Relaxed surfaces of TiRe5O18 (P-3m1)

Miller indices refer to the conventional cell with roughly a = 5.3 Å, c = 13.0 Å. A slab's termination, or an adsorbate's site, needn't be the most stable one. Unless it was free, the lattice is the bulk crystal's, which may come from another functional.

A (10-10) slab (54 O, 15 Re and 3 Ti atoms), relaxed in r2SCAN:
72
Lattice="5.3053 0 0 0 13.0227 0 0 0 29.968" pbc="T T F"
O 0.247 3.904 7.894
O 0.023 10.268 7.956
O 3.307 3.104 9.165
O 2.715 7.81 9.34
Re 4.737 3.98 9.374
Re 0.126 10.918 9.509
O 1.641 11.755 9.672
O 4.162 12.08 9.73
O 1.624 5.406 9.768
O 4.224 5.633 9.829
Re 2.58 6.612 10.535
O 0.283 3.145 10.673
O 5.297 9.66 10.713
Ti 2.748 12.891 11.078
O 1.254 0.833 11.435
O 3.977 1.15 11.461
O 1.248 7.37 11.502
O 3.945 7.529 11.664
O 2.722 5.234 12.19
Re 0.093 1.963 12.389
O 2.813 11.731 12.359
Re 0.009 8.475 12.46
O 1.499 2.979 13
O 4.191 3.203 13.034
O 1.459 9.503 13
O 4.123 9.625 13.231
Re 2.74 4.265 13.703
O 5.299 0.894 13.771
O 0.101 7.451 13.911
Re 2.685 10.622 14.014
O 1.326 5.18 14.493
O 1.243 11.57 14.528
O 3.966 5.345 14.566
O 3.854 11.754 14.782
O 2.795 3.092 15.298
Re 0.065 6.285 15.373
O 2.641 9.477 15.448
Ti 0.065 12.796 15.373
O 1.582 0.815 15.964
O 4.193 0.999 16.218
O 1.47 7.224 16.18
O 4.11 7.389 16.254
Re 2.752 1.947 16.732
O 0.03 5.118 16.835
Re 2.696 8.304 17.043
O 0.137 11.675 16.975
O 1.313 2.944 17.515
O 3.977 3.067 17.746
O 1.245 9.366 17.712
O 3.937 9.59 17.746
Re 0.122 4.094 18.286
O 2.623 0.838 18.387
Re 0.038 10.607 18.357
O 2.714 7.335 18.556
O 1.491 5.04 19.082
O 4.188 5.199 19.244
O 1.459 11.419 19.285
O 4.182 11.736 19.311
Ti 2.688 12.701 19.668
O 0.139 2.909 20.033
O 5.153 9.424 20.073
Re 2.857 5.957 20.211
O 1.212 6.936 20.917
O 1.275 0.49 21.016
O 3.812 7.164 20.978
O 3.795 0.814 21.074
Re 0.005 1.651 21.237
O 2.721 4.759 21.406
Re 0.699 8.589 21.372
O 2.129 9.466 21.581
O 0.108 2.301 22.79
O 5.189 8.665 22.853
